Relaxed surfaces of PtTe2K2 (Immm)

Miller indices refer to the conventional cell with roughly a = 10.1 Å, b = 7.8 Å, c = 4.0 Å. A slab's termination, or an adsorbate's site, needn't be the most stable one. Unless it was free, the lattice is the bulk crystal's, which may come from another functional.

A (110) slab (6 K, 3 Pt and 6 Te atoms), relaxed in r2SCAN+rVV10:
15
Lattice="3.9677 0 0 1.9838 6.4309 0 0 0 31.673" pbc="T T F"
K 1.984 2.296 7.941
Te 1.984 5.78 8.137
Pt 3.968 4.808 9.599
Te 1.984 3.757 11.02
K 3.968 0.739 11.437
K 3.968 4.048 14.014
Te 1.984 1.066 14.441
Pt 0 0 15.837
Te 3.968 5.365 17.232
K 1.984 2.383 17.659
K 1.984 5.692 20.236
Te 3.968 2.674 20.653
Pt 1.984 1.623 22.074
Te 3.968 0.651 23.536
K 3.968 4.135 23.732

A (010) slab (8 K, 4 Pt and 8 Te atoms), relaxed in r2SCAN+rVV10:
20
Lattice="3.9677 0 0 0 10.177 0 0 0 30.8714" pbc="T T F"
Te 1.984 0 7.957
Pt 0 0 9.729
K 1.984 2.825 9.689
K 1.984 7.352 9.689
Te 1.984 0 11.51
Te 0 5.088 11.537
Pt 1.984 5.088 13.288
K 0 2.059 13.484
K 0 8.118 13.484
Te 0 5.088 15.052
Te 1.984 0 15.82
K 1.984 3.03 17.388
K 1.984 7.147 17.388
Pt 0 0 17.583
Te 1.984 0 19.335
Te 0 5.088 19.361
Pt 1.984 5.088 21.143
K 0 2.263 21.182
K 0 7.914 21.182
Te 0 5.088 22.914

A (130) slab (12 K, 6 Pt and 12 Te atoms), relaxed in r2SCAN+rVV10 with the first 14 atoms held:
30
Lattice="3.9677 0 0 1.9838 15.7638 0 0 0 31.6567" pbc="T T F"
K 1.984 12.759 12.768
Te 3.968 4.385 12.858
Te 1.984 9.417 13.722
K 3.968 1.043 13.811
Pt 1.984 3.947 14.559
K 3.968 6.85 15.307
Te 3.968 14.24 15.396
Te 3.968 3.508 16.26
K 3.968 10.898 16.35
Pt 1.984 13.802 17.098
K 1.984 0.941 17.846
Te 1.984 8.332 17.935
Te 3.968 13.364 18.799
K 1.984 4.99 18.889
Te 1.984 0.298 7.948
K 3.968 12.818 8.931
Pt 1.984 15.648 9.662
Te 1.984 10.184 10.281
K 1.984 2.62 10.357
K 1.984 7 11.444
Te 3.968 15.218 11.385
Pt 3.968 9.835 12.003
Pt 3.968 7.913 19.654
K 1.984 10.748 20.212
Te 3.968 2.53 20.272
K 1.984 15.128 21.299
Te 1.984 7.564 21.375
Pt 1.984 2.1 21.995
K 3.968 4.93 22.725
Te 3.968 1.686 23.708
